Relaxed structures: P63/mmc Hf3Al3C5(0001) on R-3c AlF3(10-11)

9 cells of Hf3Al3C5(0001) on 4 of AlF3(10-11), with [2-1-10] along [1-210]; the film is strained by +1.9% and −3.5% in the plane and +0.6% along its normal. The learned potential PET-MAD placed the film on the substrate, for up to three pairs of terminations. DFT then relaxed up to 6 Å on each side of the interface, with the rest of the substrate held and the rest of the film rigid, and the same atoms of each slab alone.

The interface (67 Al, 45 C, 120 F and 27 Hf atoms), relaxed in r2SCAN+rVV10:
259
Lattice="-9.5902 0 0 4.7951 -8.7683 0 0 0 48" pbc="T T F"
F 4.537 -8.569 7.014
F 2.14 -4.184 7.014
F 0.054 -7.799 7.103
F -2.343 -3.415 7.103
F 2.534 -7.509 8.292
F 0.136 -3.125 8.292
Al 4.347 -7.992 8.529
Al 1.949 -3.607 8.529
Al 0.701 -7.998 8.584
Al -1.697 -3.613 8.584
F -3.57 -8.697 9.11
F -4.673 -6.446 9.109
F -0.985 -5.078 9.142
F -5.967 -4.313 9.11
F -7.071 -2.061 9.109
F -3.382 -0.694 9.142
F -0.943 -8.672 9.549
F -3.341 -4.288 9.549
F 0.656 -6.737 9.743
F -1.741 -2.353 9.743
F 1.376 -4.39 10.01
F -1.022 -0.006 10.01
Al -4.825 -5.073 10.278
Al -7.223 -0.689 10.278
Al 0.009 -5.33 10.646
Al -2.388 -0.945 10.646
F -6.227 -6.112 11.062
F -8.625 -1.727 11.062
F -1.385 -6.222 11.164
F -3.782 -1.838 11.164
F -2.855 -8.195 11.468
F 1.879 -8.226 11.5
F -5.253 -3.811 11.468
F -0.518 -3.841 11.5
F -3.79 -5.882 11.618
F -6.187 -1.498 11.618
F 0.952 -5.881 12.014
F -1.446 -1.497 12.014
Al -2.43 -6.778 12.472
Al 2.428 -6.775 12.474
Al -4.828 -2.394 12.472
Al 0.031 -2.391 12.474
F -0.957 -7.682 13.066
F 3.839 -7.682 13.066
F -3.354 -3.298 13.066
F 1.441 -3.298 13.066
F -1.913 -5.357 13.464
F 2.882 -5.357 13.464
F -4.311 -0.973 13.464
F 0.484 -0.973 13.464
F -3.354 -7.417 13.863
F 1.441 -7.417 13.863
F -5.752 -3.033 13.863
F -0.957 -3.033 13.863
Al -4.795 -8.318 14.45
Al 0 -8.318 14.45
Al -7.193 -3.933 14.45
Al -2.398 -3.933 14.45
F -3.839 -4.834 15.037
F 0.956 -4.834 15.037
F -6.236 -0.45 15.037
F -1.441 -0.45 15.037
F -5.28 -6.894 15.435
F -0.485 -6.894 15.435
F -7.677 -2.51 15.435
F -2.882 -2.51 15.435
F -6.236 -4.569 15.833
F -1.441 -4.569 15.833
F -8.634 -0.185 15.833
F -3.839 -0.185 15.833
Al -4.795 -5.47 16.42
Al 0 -5.47 16.42
Al -7.193 -1.086 16.42
Al -2.398 -1.086 16.42
F -3.354 -6.371 17.007
F 1.441 -6.371 17.007
F -5.752 -1.986 17.007
F -0.957 -1.986 17.007
F -1.913 -8.43 17.405
F 2.882 -8.43 17.405
F -4.311 -4.046 17.405
F 0.484 -4.046 17.405
F -5.752 -6.106 17.803
F -0.957 -6.106 17.803
F -8.149 -1.722 17.803
F -3.354 -1.722 17.803
Al -2.398 -7.006 18.39
Al 2.398 -7.006 18.39
Al -4.795 -2.622 18.39
Al 0 -2.622 18.39
F -3.839 -7.907 18.977
F 0.956 -7.907 18.977
F -6.236 -3.523 18.977
F -1.441 -3.523 18.977
F -2.882 -5.583 19.375
F 1.913 -5.583 19.375
F -5.28 -1.198 19.375
F -0.485 -1.198 19.375
F -1.441 -7.642 19.773
F 3.354 -7.642 19.773
F -3.839 -3.258 19.773
F 0.956 -3.258 19.773
Al -4.795 -8.543 20.36
Al 0 -8.543 20.36
Al -7.193 -4.159 20.36
Al -2.398 -4.159 20.36
F -5.752 -5.06 20.947
F -0.956 -5.06 20.947
F -8.149 -0.675 20.947
F -3.354 -0.675 20.947
F -4.311 -7.119 21.345
F 0.484 -7.119 21.345
F -6.708 -2.735 21.345
F -1.913 -2.735 21.345
F 1.43 -4.786 21.742
F -0.954 -0.41 21.74
F -3.336 -4.804 21.752
F -5.752 -0.394 21.755
Al -4.78 -5.694 22.34
Al -7.195 -1.295 22.335
Al -2.399 -1.311 22.315
Al -0.004 -5.705 22.351
F 3.389 -6.655 22.877
F -3.833 -2.211 22.915
F 0.936 -2.198 22.881
F -1.407 -6.588 23.091
F 1.885 -8.658 23.272
F -5.208 -4.261 23.344
F -0.52 -4.253 23.27
F -2.836 -8.661 23.407
F -3.844 -6.36 23.738
F 1.025 -6.302 23.704
F -6.269 -1.992 23.685
F -1.461 -1.922 23.708
Al 2.445 -7.292 24.265
Al -4.782 -2.763 24.322
Al -0.028 -2.829 24.25
Al -2.446 -7.228 24.456
F 1.375 -3.861 24.797
F 3.767 -8.323 24.956
F 3.079 -5.82 25.117
F -3.345 -3.527 25.098
F -1.064 -8.009 25.238
F -4.473 -1.264 25.222
F 0.525 -1.468 25.262
F -2.179 -5.766 25.513
F 1.448 -7.793 25.623
F -5.809 -3.458 25.631
F -0.942 -3.473 25.626
F -3.503 -7.843 25.834
Al 2.422 -4.471 26.021
Al -0.051 -0.122 26.41
Al 0.131 -8.667 26.5
Al -2.371 -4.255 26.454
F 3.81 -7.396 27.244
F 1.78 -5.566 27.182
F -4.176 -4.505 27.242
F -5.987 -1.04 27.239
F -7.607 -3.327 27.294
F -3.232 -1.04 27.265
Al 0.157 -7.197 28.791
Al -1.44 -4.211 28.879
Al 1.776 -4.215 28.924
Al 0.18 -1.216 28.86
Al 3.419 -7.134 28.973
Al -4.555 -4.247 28.985
Al -6.215 -1.28 28.996
Al -3.004 -1.269 28.997
Al -2.994 -7.132 29.138
C -6.194 -5.187 29.647
C 1.807 -8.099 29.746
C 0.181 -5.189 29.675
C -4.604 -2.296 29.686
C -1.41 -2.238 29.734
C -4.594 -8.071 29.813
C -1.423 -8.126 29.793
C -2.999 -5.227 29.804
C -7.815 -2.23 29.752
Hf -1.382 -6.099 31.225
Hf 1.779 -6.127 31.187
Hf -6.205 -3.188 31.228
Hf -2.986 -3.192 31.228
Hf 0.189 -3.173 31.175
Hf -1.396 -0.275 31.226
Hf -4.595 -0.239 31.217
Hf -4.598 -6.12 31.286
Hf -7.801 -0.285 31.266
C -3 -7.102 32.524
C 0.211 -7.107 32.481
C 3.385 -7.102 32.501
C -4.604 -4.178 32.494
C -1.4 -4.183 32.486
C 1.794 -4.186 32.474
C -6.194 -1.278 32.495
C -3.002 -1.263 32.494
C 0.193 -1.265 32.502
Hf -4.599 -8.079 33.874
Hf -1.399 -8.075 33.866
Hf 1.797 -8.083 33.862
Hf -6.205 -5.157 33.86
Hf -2.994 -5.158 33.87
Hf 0.2 -5.151 33.852
Hf -7.796 -2.241 33.862
Hf -4.594 -2.229 33.856
Hf -1.402 -2.239 33.862
C -4.595 -6.123 35.206
C -1.399 -6.123 35.206
C 1.798 -6.123 35.206
C -6.194 -3.2 35.206
C -2.997 -3.2 35.206
C 0.2 -3.2 35.206
C -7.792 -0.278 35.206
C -4.595 -0.278 35.206
C -1.399 -0.278 35.206
Hf -2.996 -7.114 36.505
Hf 0.201 -7.114 36.505
Hf 3.397 -7.114 36.505
Hf -4.594 -4.191 36.505
Hf -1.398 -4.191 36.505
Hf 1.799 -4.191 36.505
Hf -6.193 -1.269 36.505
Hf -2.996 -1.269 36.505
Hf 0.201 -1.269 36.505
C -4.595 -8.066 37.898
C -1.398 -8.066 37.898
C 1.798 -8.066 37.898
C -6.193 -5.143 37.898
C -2.997 -5.143 37.898
C 0.2 -5.143 37.898
C -7.792 -2.22 37.898
C -4.595 -2.22 37.898
C -1.398 -2.22 37.898
Al -4.595 -6.12 38.81
Al -1.399 -6.12 38.81
Al 1.798 -6.12 38.81
Al -6.194 -3.197 38.81
Al -2.997 -3.197 38.81
Al 0.2 -3.197 38.81
Al -7.792 -0.274 38.81
Al -4.595 -0.274 38.81
Al -1.399 -0.274 38.81
C -4.599 -6.132 40.771
C -1.402 -6.132 40.771
C 1.795 -6.132 40.771
C -6.197 -3.209 40.771
C -3 -3.209 40.771
C 0.197 -3.209 40.771
C -7.795 -0.287 40.771
C -4.598 -0.287 40.771
C -1.402 -0.287 40.771
Al -4.599 -8.036 41.004
Al -1.402 -8.036 41.004
Al 1.795 -8.036 41.004
Al -6.197 -5.113 41.004
Al -3 -5.113 41.004
Al 0.196 -5.113 41.004
Al -7.795 -2.191 41.004
Al -4.599 -2.191 41.004
Al -1.402 -2.191 41.004

The strained slab of P63/mmc Hf3Al3C5(0001) alone (27 Al, 45 C and 27 Hf atoms), relaxed in r2SCAN+rVV10:
99
Lattice="-9.5902 0 0 4.7951 -8.7683 0 0 0 25.6" pbc="T T F"
Al -2.979 -7.162 6.793
Al 0.217 -7.163 6.793
Al 3.416 -7.163 6.794
Al -4.576 -4.239 6.793
Al -1.381 -4.238 6.793
Al 1.817 -4.239 6.794
Al -6.175 -1.317 6.792
Al -2.978 -1.318 6.792
Al 0.217 -1.317 6.791
C -4.577 -8.156 7.448
C -1.381 -8.156 7.448
C 1.816 -8.156 7.445
C -6.176 -5.233 7.445
C -2.979 -5.233 7.447
C 0.217 -5.233 7.445
C -7.775 -2.31 7.447
C -4.577 -2.31 7.449
C -1.381 -2.31 7.452
Hf -4.576 -6.148 9.046
Hf -1.38 -6.148 9.046
Hf 1.817 -6.148 9.046
Hf -6.174 -3.225 9.046
Hf -2.977 -3.225 9.046
Hf 0.218 -3.225 9.046
Hf -7.773 -0.303 9.045
Hf -4.576 -0.303 9.045
Hf -1.379 -0.304 9.045
C -2.976 -7.153 10.267
C 0.221 -7.153 10.266
C 3.417 -7.153 10.267
C -4.575 -4.23 10.267
C -1.378 -4.23 10.267
C 1.819 -4.231 10.267
C -6.173 -1.307 10.267
C -2.976 -1.307 10.267
C 0.221 -1.307 10.267
Hf -4.573 -8.127 11.644
Hf -1.377 -8.127 11.644
Hf 1.82 -8.127 11.644
Hf -6.172 -5.204 11.645
Hf -2.975 -5.204 11.644
Hf 0.222 -5.204 11.644
Hf -7.77 -2.281 11.644
Hf -4.573 -2.281 11.644
Hf -1.377 -2.281 11.645
C -4.573 -6.178 12.981
C -1.377 -6.178 12.981
C 1.82 -6.178 12.981
C -6.172 -3.256 12.981
C -2.975 -3.256 12.981
C 0.222 -3.256 12.981
C -7.77 -0.333 12.981
C -4.573 -0.333 12.981
C -1.377 -0.333 12.981
Hf -2.974 -7.169 14.281
Hf 0.223 -7.169 14.281
Hf 3.419 -7.169 14.281
Hf -4.573 -4.247 14.281
Hf -1.376 -4.247 14.281
Hf 1.821 -4.247 14.281
Hf -6.171 -1.324 14.281
Hf -2.974 -1.324 14.281
Hf 0.223 -1.324 14.281
C -4.573 -8.121 15.674
C -1.376 -8.121 15.674
C 1.82 -8.121 15.674
C -6.171 -5.198 15.674
C -2.975 -5.198 15.674
C 0.222 -5.198 15.674
C -7.77 -2.276 15.674
C -4.573 -2.276 15.674
C -1.376 -2.276 15.674
Al -4.573 -6.175 16.585
Al -1.377 -6.175 16.585
Al 1.82 -6.175 16.585
Al -6.172 -3.252 16.585
Al -2.975 -3.252 16.585
Al 0.222 -3.252 16.585
Al -7.77 -0.329 16.585
Al -4.573 -0.329 16.585
Al -1.377 -0.329 16.585
C -4.577 -6.188 18.547
C -1.38 -6.188 18.547
C 1.817 -6.188 18.547
C -6.175 -3.265 18.547
C -2.978 -3.265 18.547
C 0.218 -3.265 18.547
C -7.773 -0.342 18.547
C -4.577 -0.342 18.547
C -1.38 -0.342 18.547
Al -4.577 -8.091 18.779
Al -1.38 -8.091 18.779
Al 1.817 -8.091 18.779
Al -6.175 -5.168 18.779
Al -2.978 -5.168 18.779
Al 0.218 -5.168 18.779
Al -7.773 -2.246 18.779
Al -4.577 -2.246 18.779
Al -1.38 -2.246 18.779

The interface (67 Al, 45 C, 120 F and 27 Hf atoms), relaxed in r2SCAN+rVV10:
259
Lattice="-9.5902 0 0 4.7951 -8.7683 0 0 0 48" pbc="T T F"
F 4.537 -8.569 6.94
F 2.14 -4.184 6.94
F 0.054 -7.799 7.028
F -2.343 -3.415 7.028
F 2.534 -7.509 8.218
F 0.136 -3.125 8.218
Al 0.701 -7.998 8.51
Al 4.347 -7.992 8.455
Al -1.697 -3.613 8.51
Al 1.949 -3.607 8.455
F -3.57 -8.697 9.036
F -4.673 -6.446 9.035
F -5.967 -4.313 9.036
F -7.071 -2.061 9.035
F -0.985 -5.078 9.067
F -3.382 -0.694 9.067
F -0.943 -8.672 9.475
F -3.341 -4.288 9.475
F 0.656 -6.737 9.669
F -1.741 -2.353 9.669
F 1.376 -4.39 9.935
F -1.022 -0.006 9.935
Al -4.825 -5.073 10.203
Al -7.223 -0.689 10.203
Al 0.009 -5.33 10.572
Al -2.388 -0.945 10.572
F -6.227 -6.112 10.988
F -8.625 -1.727 10.988
F -1.385 -6.222 11.089
F -3.782 -1.838 11.089
F -2.855 -8.195 11.393
F 1.879 -8.226 11.426
F -5.253 -3.811 11.393
F -0.518 -3.841 11.426
F -3.79 -5.882 11.544
F -6.187 -1.498 11.544
F 0.952 -5.881 11.94
F -1.446 -1.497 11.94
Al -2.43 -6.778 12.398
Al 2.428 -6.775 12.4
Al -4.828 -2.394 12.398
Al 0.031 -2.391 12.4
F -0.957 -7.682 12.992
F 3.839 -7.682 12.992
F -3.354 -3.298 12.992
F 1.441 -3.298 12.992
F -1.913 -5.357 13.39
F 2.882 -5.357 13.39
F -4.311 -0.973 13.39
F 0.484 -0.973 13.39
F -3.354 -7.417 13.788
F 1.441 -7.417 13.788
F -5.752 -3.033 13.788
F -0.957 -3.033 13.788
Al -4.795 -8.318 14.375
Al 0 -8.318 14.375
Al -7.193 -3.933 14.375
Al -2.398 -3.933 14.375
F -3.839 -4.834 14.962
F 0.956 -4.834 14.962
F -6.236 -0.45 14.962
F -1.441 -0.45 14.962
F -5.28 -6.894 15.36
F -0.485 -6.894 15.36
F -7.677 -2.51 15.36
F -2.882 -2.51 15.36
F -6.236 -4.569 15.758
F -1.441 -4.569 15.758
F -8.634 -0.185 15.758
F -3.839 -0.185 15.758
Al -4.795 -5.47 16.345
Al 0 -5.47 16.345
Al -7.193 -1.086 16.345
Al -2.398 -1.086 16.345
F -3.354 -6.371 16.932
F 1.441 -6.371 16.932
F -5.752 -1.986 16.932
F -0.957 -1.986 16.932
F -1.913 -8.43 17.331
F 2.882 -8.43 17.331
F -4.311 -4.046 17.331
F 0.484 -4.046 17.331
F -5.752 -6.106 17.729
F -0.957 -6.106 17.729
F -8.149 -1.722 17.729
F -3.354 -1.722 17.729
Al -2.398 -7.006 18.316
Al 2.398 -7.006 18.316
Al -4.795 -2.622 18.316
Al 0 -2.622 18.316
F -3.839 -7.907 18.902
F 0.956 -7.907 18.902
F -6.236 -3.523 18.902
F -1.441 -3.523 18.902
F -2.882 -5.583 19.301
F 1.913 -5.583 19.301
F -5.28 -1.198 19.301
F -0.485 -1.198 19.301
F -1.441 -7.642 19.699
F 3.354 -7.642 19.699
F -3.839 -3.258 19.699
F 0.956 -3.258 19.699
Al -4.795 -8.543 20.286
Al 0 -8.543 20.286
Al -7.193 -4.159 20.286
Al -2.398 -4.159 20.286
F -5.752 -5.06 20.873
F -0.956 -5.06 20.873
F -8.149 -0.675 20.873
F -3.354 -0.675 20.873
F -4.311 -7.119 21.271
F 0.484 -7.119 21.271
F -6.708 -2.735 21.271
F -1.913 -2.735 21.271
F -3.355 -4.789 21.667
F 1.441 -4.813 21.666
F -5.73 -0.426 21.677
F -0.981 -0.377 21.676
Al -0.016 -5.704 22.245
Al -4.783 -5.69 22.259
Al -7.175 -1.325 22.265
Al -2.409 -1.294 22.278
F 0.945 -2.232 22.747
F -1.481 -6.574 22.816
F 3.328 -6.52 22.856
F -3.811 -2.173 23.016
F -2.876 -8.65 23.179
F -0.548 -4.271 23.159
F 1.886 -8.617 23.284
F -5.215 -4.281 23.298
F -1.422 -1.913 23.635
F -3.842 -6.322 23.663
F 0.927 -6.318 23.67
F -6.219 -1.984 23.694
Al -0.002 -2.889 24.129
Al -2.411 -7.233 24.22
Al 2.402 -7.153 24.245
Al -4.776 -2.922 24.368
F -0.868 -8.178 24.581
F 1.474 -3.809 24.597
F 3.819 -8.126 24.713
F -3.298 -3.642 25.072
F 0.599 -1.496 25.078
F -1.811 -5.908 25.28
F 2.859 -5.801 25.326
F -3.318 -8.056 25.509
F -0.867 -3.568 25.503
F -4.477 -1.488 25.529
F 1.469 -7.857 25.712
F -5.783 -3.606 25.693
Al -0.012 -8.653 26.003
Al -0.081 -0.167 25.991
Al 2.192 -4.262 26.142
Al -2.183 -4.454 26.399
F -1.345 -1.189 26.591
F 0.923 -5.249 26.781
F -3.651 -5.342 26.868
F -7.75 -2.742 26.937
F -1.261 -8.281 27.03
F -4.998 -7.725 27.163
C -1.596 -4.127 28.248
Al -1.527 -2.151 28.599
Al 0.079 -5.136 28.667
Al -3.254 -5.189 28.759
Al -7.923 -2.275 28.884
Al -1.567 -8.083 28.986
Al -4.752 -8.026 28.996
Al -4.762 -2.25 29.132
Al 1.646 -8.046 29.168
C -3.132 -1.21 29.221
C 0.07 -1.203 29.215
C -3.127 -7.022 29.347
C 0.026 -6.999 29.278
Al -6.36 -5.142 29.27
C 1.598 -4.142 29.343
C -6.356 -1.21 29.331
C 3.239 -7.036 29.421
C -4.736 -4.131 29.362
Al 0.028 -7.029 31.248
Al -3.123 -1.255 31.229
Al 0.057 -1.256 31.193
Al -3.14 -7.059 31.271
Al 3.256 -7.083 31.334
Al -4.716 -4.149 31.297
Al 1.609 -4.132 31.278
Al -6.364 -1.225 31.275
Al -1.558 -4.153 31.368
C -1.542 -2.235 32.096
C -4.74 -8.053 32.186
C 1.638 -8.053 32.156
C -1.545 -8.034 32.181
C -6.347 -5.109 32.184
C -3.13 -5.11 32.167
C 0.026 -5.109 32.151
C -7.952 -2.193 32.179
C -4.736 -2.19 32.16
Hf -4.744 -6.07 33.581
Hf -1.549 -6.088 33.6
Hf 1.649 -6.067 33.576
Hf -6.346 -3.145 33.568
Hf -3.155 -3.139 33.602
Hf 0.058 -3.135 33.598
Hf -7.946 -0.228 33.562
Hf -4.744 -0.225 33.557
Hf -1.544 -0.218 33.569
C -3.146 -7.06 34.868
C 0.051 -7.06 34.868
C 3.247 -7.06 34.868
C -4.744 -4.137 34.868
C -1.548 -4.137 34.868
C 1.649 -4.137 34.868
C -6.343 -1.214 34.868
C -3.146 -1.214 34.868
C 0.051 -1.214 34.868
Hf -4.744 -8.038 36.234
Hf -1.547 -8.038 36.234
Hf 1.65 -8.038 36.234
Hf -6.342 -5.116 36.234
Hf -3.145 -5.116 36.234
Hf 0.051 -5.116 36.234
Hf -7.94 -2.193 36.234
Hf -4.744 -2.193 36.234
Hf -1.547 -2.193 36.234
C -4.744 -6.095 37.602
C -1.548 -6.095 37.602
C 1.649 -6.095 37.602
C -6.343 -3.172 37.602
C -3.146 -3.172 37.602
C 0.051 -3.172 37.602
C -7.941 -0.249 37.602
C -4.744 -0.249 37.602
C -1.548 -0.249 37.602
Hf -3.147 -7.093 38.817
Hf 0.05 -7.093 38.817
Hf 3.247 -7.093 38.817
Hf -4.745 -4.17 38.817
Hf -1.548 -4.17 38.817
Hf 1.649 -4.17 38.817
Hf -6.343 -1.247 38.817
Hf -3.147 -1.247 38.817
Hf 0.05 -1.247 38.817
C -4.739 -8.024 40.457
C -1.543 -8.024 40.457
C 1.654 -8.024 40.457
C -6.338 -5.101 40.457
C -3.141 -5.101 40.457
C 0.056 -5.101 40.457
C -7.936 -2.178 40.457
C -4.739 -2.178 40.457
C -1.543 -2.178 40.457
Al -4.74 -6.101 41.046
Al -1.543 -6.101 41.046
Al 1.654 -6.101 41.046
Al -6.338 -3.178 41.046
Al -3.141 -3.178 41.046
Al 0.055 -3.178 41.046
Al -7.937 -0.255 41.046
Al -4.74 -0.255 41.046
Al -1.543 -0.255 41.046

The strained slab of P63/mmc Hf3Al3C5(0001) alone (27 Al, 45 C and 27 Hf atoms), relaxed in r2SCAN+rVV10:
99
Lattice="-9.5902 0 0 4.7951 -8.7683 0 0 0 25.6" pbc="T T F"
Al -4.728 -8.078 6.82
Al -1.531 -8.078 6.82
Al 1.666 -8.078 6.82
Al -6.326 -5.156 6.82
Al -3.129 -5.155 6.82
Al 0.068 -5.156 6.82
Al -7.925 -2.233 6.82
Al -4.728 -2.233 6.82
Al -1.531 -2.233 6.82
C -3.127 -7.054 7.044
C 0.07 -7.054 7.044
C 3.267 -7.054 7.044
C -4.726 -4.132 7.044
C -1.528 -4.132 7.044
C 1.668 -4.131 7.044
C -6.324 -1.209 7.044
C -3.127 -1.209 7.044
C 0.07 -1.209 7.044
Al -3.124 -7.076 9.01
Al 0.073 -7.076 9.01
Al 3.269 -7.076 9.01
Al -4.723 -4.153 9.01
Al -1.526 -4.153 9.01
Al 1.671 -4.153 9.01
Al -6.321 -1.23 9.01
Al -3.124 -1.23 9.01
Al 0.073 -1.23 9.01
C -4.722 -8.049 9.907
C -1.525 -8.049 9.907
C 1.671 -8.049 9.907
C -6.32 -5.126 9.907
C -3.124 -5.126 9.907
C 0.073 -5.126 9.907
C -7.919 -2.203 9.907
C -4.722 -2.203 9.907
C -1.525 -2.203 9.907
Hf -4.722 -6.076 11.313
Hf -1.525 -6.076 11.313
Hf 1.672 -6.076 11.313
Hf -6.32 -3.154 11.313
Hf -3.123 -3.154 11.313
Hf 0.074 -3.154 11.313
Hf -7.918 -0.231 11.313
Hf -4.722 -0.231 11.313
Hf -1.525 -0.231 11.313
C -3.123 -7.068 12.608
C 0.074 -7.068 12.608
C 3.27 -7.068 12.608
C -4.721 -4.145 12.608
C -1.525 -4.145 12.608
C 1.672 -4.145 12.608
C -6.32 -1.223 12.608
C -3.123 -1.223 12.608
C 0.074 -1.223 12.608
Hf -4.721 -8.047 13.974
Hf -1.524 -8.047 13.974
Hf 1.673 -8.047 13.974
Hf -6.319 -5.124 13.974
Hf -3.122 -5.124 13.974
Hf 0.074 -5.124 13.974
Hf -7.918 -2.201 13.974
Hf -4.721 -2.201 13.974
Hf -1.524 -2.201 13.974
C -4.721 -6.103 15.342
C -1.525 -6.103 15.342
C 1.672 -6.103 15.342
C -6.32 -3.18 15.342
C -3.123 -3.18 15.342
C 0.074 -3.18 15.342
C -7.918 -0.258 15.342
C -4.721 -0.258 15.342
C -1.524 -0.258 15.342
Hf -3.123 -7.101 16.557
Hf 0.073 -7.101 16.557
Hf 3.27 -7.101 16.557
Hf -4.722 -4.178 16.557
Hf -1.525 -4.178 16.557
Hf 1.672 -4.178 16.557
Hf -6.32 -1.255 16.557
Hf -3.123 -1.255 16.557
Hf 0.073 -1.255 16.557
C -4.716 -8.032 18.197
C -1.52 -8.032 18.197
C 1.677 -8.032 18.197
C -6.315 -5.109 18.197
C -3.118 -5.109 18.197
C 0.079 -5.109 18.197
C -7.913 -2.186 18.197
C -4.716 -2.186 18.197
C -1.52 -2.186 18.197
Al -4.717 -6.109 18.785
Al -1.52 -6.109 18.785
Al 1.677 -6.109 18.785
Al -6.315 -3.186 18.785
Al -3.118 -3.186 18.785
Al 0.078 -3.186 18.785
Al -7.914 -0.263 18.785
Al -4.717 -0.263 18.785
Al -1.52 -0.263 18.785
